Relaxed structures from a DFT study of these cases:
- tetrakis(dimethylamido)hafnium adsorbed on a full inhibitor layer of acetylacetone (enol) (bound by Hacac + OH* → C5H7O2* + H2O; 2.8 per nm²) on Cu2O(100) with 5.6 bridging OH per nm² (a model of copper's native oxide)
- the reaction [C5H7O2]* + Hf(NMe2)4 → NMe2* + [C5H7O2]Hf(NMe2)3* (Hf(NMe2)4 = tetrakis(dimethylamido)hafnium) at a full inhibitor layer of acetylacetone (enol) (bound by Hacac + OH* → C5H7O2* + H2O; 2.8 per nm²) on Cu2O(100) with 5.6 bridging OH per nm² (a model of copper's native oxide)
- the reaction O-H* + Hf(NMe2)4 → O-Hf(NMe2)3* + HNMe2 (Hf(NMe2)4 = tetrakis(dimethylamido)hafnium) at a full inhibitor layer of acetylacetone (enol) (bound by Hacac + OH* → C5H7O2* + H2O; 2.8 per nm²) on Cu2O(100) with 5.6 bridging OH per nm² (a model of copper's native oxide)
- the reaction Hf(NMe2)4 → Hf(NMe2)3* + NMe2* (Hf(NMe2)4 = tetrakis(dimethylamido)hafnium) at a full inhibitor layer of acetylacetone (enol) (bound by Hacac + OH* → C5H7O2* + H2O; 2.8 per nm²) on Cu2O(100) with 5.6 bridging OH per nm² (a model of copper's native oxide)
- tetrakis(dimethylamido)hafnium adsorbed on a full inhibitor layer of acetylacetone (enol) (bound by Hacac + OH* → C5H7O2* + H2O; 2.8 per nm²), less one molecule per cell, on Cu2O(100) with 5.6 bridging OH per nm² (a model of copper's native oxide)
- the reaction O-H* + Hf(NMe2)4 → O-Hf(NMe2)3* + HNMe2 (Hf(NMe2)4 = tetrakis(dimethylamido)hafnium) at a full inhibitor layer of acetylacetone (enol) (bound by Hacac + OH* → C5H7O2* + H2O; 2.8 per nm²), less one molecule per cell, on Cu2O(100) with 5.6 bridging OH per nm² (a model of copper's native oxide)
- the reaction [C5H7O2]* + Hf(NMe2)4 → NMe2* + [C5H7O2]Hf(NMe2)3* (Hf(NMe2)4 = tetrakis(dimethylamido)hafnium) at a full inhibitor layer of acetylacetone (enol) (bound by Hacac + OH* → C5H7O2* + H2O; 2.8 per nm²), less one molecule per cell, on Cu2O(100) with 5.6 bridging OH per nm² (a model of copper's native oxide)
- the reaction Hf(NMe2)4 → Hf(NMe2)3* + NMe2* (Hf(NMe2)4 = tetrakis(dimethylamido)hafnium) at a full inhibitor layer of acetylacetone (enol) (bound by Hacac + OH* → C5H7O2* + H2O; 2.8 per nm²), less one molecule per cell, on Cu2O(100) with 5.6 bridging OH per nm² (a model of copper's native oxide)

They can include metastable forms and reference structures, such as a clean host or a free molecule. Learned potentials proposed many of the starting structures, and made any amorphous part.

A slab (C23Cu64H58HfN4O43), relaxed in r2SCAN+rVV10 with the first 56 atoms held:
193
Lattice="11.9648 0 0 0 11.9648 0 0 0 30" pbc="T T F"
H 2.984 0.804 6.008
H 8.967 0.816 6.012
H 5.975 3.802 6.002
H 11.955 3.81 6.005
H 2.991 6.791 6.003
H 8.97 6.787 6
H 5.982 9.79 6.003
H 11.963 9.783 6.015
O 5.976 2.989 6.521
O 11.957 2.994 6.521
O 2.989 5.976 6.522
O 8.971 5.975 6.521
O 5.98 8.975 6.521
O 11.962 8.967 6.53
O 2.984 11.954 6.526
O 8.966 11.963 6.525
Cu 1.565 0.014 7.71
Cu 4.402 0.014 7.711
Cu 7.549 0.019 7.712
Cu 10.384 0.017 7.71
Cu 1.411 3.013 7.706
Cu 4.558 3.011 7.706
Cu 7.394 3.013 7.707
Cu 10.54 3.014 7.707
Cu 1.57 6.001 7.707
Cu 4.406 5.999 7.709
Cu 7.552 5.999 7.706
Cu 10.388 6.001 7.708
Cu 1.416 8.988 7.714
Cu 4.563 8.997 7.707
Cu 7.397 8.995 7.708
Cu 10.542 8.988 7.713
O 5.975 0.001 8.656
O 2.984 2.989 8.651
O 8.967 2.991 8.653
O 5.98 5.982 8.652
O 11.962 5.983 8.652
O 2.992 8.972 8.655
O 8.968 8.971 8.656
O 11.957 11.963 8.655
Cu 2.983 1.487 9.713
Cu 5.978 1.505 9.71
Cu 8.969 1.488 9.714
Cu 11.959 1.503 9.708
Cu 2.985 4.491 9.708
Cu 5.98 4.481 9.716
Cu 8.97 4.493 9.71
Cu 11.96 4.482 9.714
Cu 2.989 7.469 9.715
Cu 5.978 7.486 9.708
Cu 8.969 7.469 9.718
Cu 11.961 7.485 9.71
Cu 2.986 10.476 9.71
Cu 5.977 10.463 9.717
Cu 8.969 10.476 9.71
Cu 11.958 10.46 9.715
O 8.777 0 10.8
O 5.99 2.987 10.77
O 11.927 2.99 10.786
O 2.962 5.977 10.793
O 9.032 5.98 10.796
O 0.058 8.967 10.787
O 6.044 8.971 10.784
O 3.067 11.963 10.797
Cu 1.469 0.005 11.72
Cu 10.309 0.05 11.807
Cu 4.473 2.965 11.79
Cu 7.485 3.025 11.823
Cu 4.484 6.09 11.821
Cu 7.516 6.063 11.841
Cu 1.581 8.953 11.828
Cu 4.554 8.952 11.836
Cu 7.545 8.982 11.834
Cu 1.441 3.017 11.865
Cu 10.478 3.029 11.913
Cu 1.515 5.925 11.932
Cu 10.517 5.954 11.9
Cu 10.532 8.972 11.858
Cu 4.506 11.832 11.965
Cu 7.406 11.841 12.057
O 11.892 0.037 12.737
O 2.986 3.033 12.85
O 8.946 3.057 12.908
O 5.991 6.182 12.866
O 3.081 8.964 12.913
O 9.027 9.056 12.91
O 0.027 5.865 13.007
O 5.918 11.642 13.148
Cu 2.733 1.445 13.712
Cu 5.95 4.514 13.664
Cu 3.278 4.671 13.653
Cu 0.08 10.41 13.666
Cu 5.872 1.42 13.785
Cu 11.925 1.56 13.793
Cu 8.895 4.64 13.845
Cu 0.177 7.495 13.842
Cu 2.86 10.572 13.766
Cu 8.999 1.507 13.923
Cu 8.971 7.488 13.85
Cu 9.243 10.596 13.872
Cu 3.15 7.468 13.96
Cu 6.144 7.652 13.977
Cu 11.752 4.361 14.099
O 5.863 3.012 14.738
O 2.276 0.026 14.793
O 0.341 9.015 14.887
Cu 5.401 11.111 14.892
O 3.29 5.966 15.046
O 8.902 6.076 15.008
O 9.261 0.041 15.09
H 1.272 9.077 15.149
O 11.862 2.804 15.214
H 6.701 3.007 15.247
O 6.337 8.828 15.403
H 7.263 9.11 15.412
H 9.772 6.031 15.46
H 2.813 0.061 15.594
O 8.35 2.625 15.737
H 2.188 3.678 15.845
H 5.563 6.197 15.758
O 11.327 5.486 15.946
H 11.048 10.431 16.11
C 2.889 5.641 16.244
C 9.656 0.066 16.339
H 0.384 0.566 16.324
H 3.891 3.785 16.25
C 0.042 2.677 16.502
C 2.901 4.176 16.511
H 7.053 5.636 16.515
O 3.553 8.52 16.481
H 6.147 1.091 16.676
C 5.99 5.855 16.704
H 9.496 10.018 16.833
C 10.284 10.778 16.813
N 5.209 11.139 16.827
H 3.805 0.766 16.87
C 8.74 2.322 16.891
H 7.245 11.678 16.921
C 0.625 1.393 16.99
H 1.715 1.501 16.986
H 5.507 4.899 16.958
C 11.405 5.022 17.113
H 8.342 7.508 17.118
H 3.117 11.071 17.063
C 6.275 0.125 17.185
C 9.438 1.127 17.193
C 2.443 6.557 17.178
C 2.63 7.953 17.155
H 1.015 9.31 17.305
C 3.96 11.723 17.301
C 11.748 3.686 17.412
H 2.66 3.94 17.546
Hf 5.606 8.897 17.513
H 8.527 4.289 17.657
N 5.812 6.84 17.743
H 10.705 10.872 17.812
H 0.313 1.172 18.009
C 8.4 3.265 18.008
H 1.9 6.149 18.019
H 11.329 6.969 17.971
C 8.532 8.12 18.003
H 9.574 8.473 17.95
C 1.726 8.82 17.98
N 7.598 9.224 18.115
H 9.775 0.993 18.212
H 6.282 0.337 18.267
H 7.34 3.146 18.253
C 11.1 5.945 18.258
H 3.956 11.869 18.388
H 11.87 3.427 18.456
H 10.028 5.897 18.474
H 2.314 9.588 18.485
H 1.155 8.246 18.707
H 8.989 3.093 18.908
H 8.491 7.465 18.887
H 7.145 5.732 18.955
C 6.173 6.245 19.012
H 11.63 5.671 19.171
H 9.016 10.327 19.231
H 5.438 5.483 19.33
C 7.963 10.006 19.277
N 4.692 9.197 19.377
H 7.36 10.907 19.371
H 3.814 7.284 19.503
H 5.35 11.169 19.748
H 6.244 6.994 19.802
C 3.968 8.176 20.111
H 7.852 9.43 20.213
C 4.798 10.361 20.229
H 2.983 8.541 20.443
H 3.806 10.759 20.505
H 4.507 7.872 21.023
H 5.317 10.128 21.173
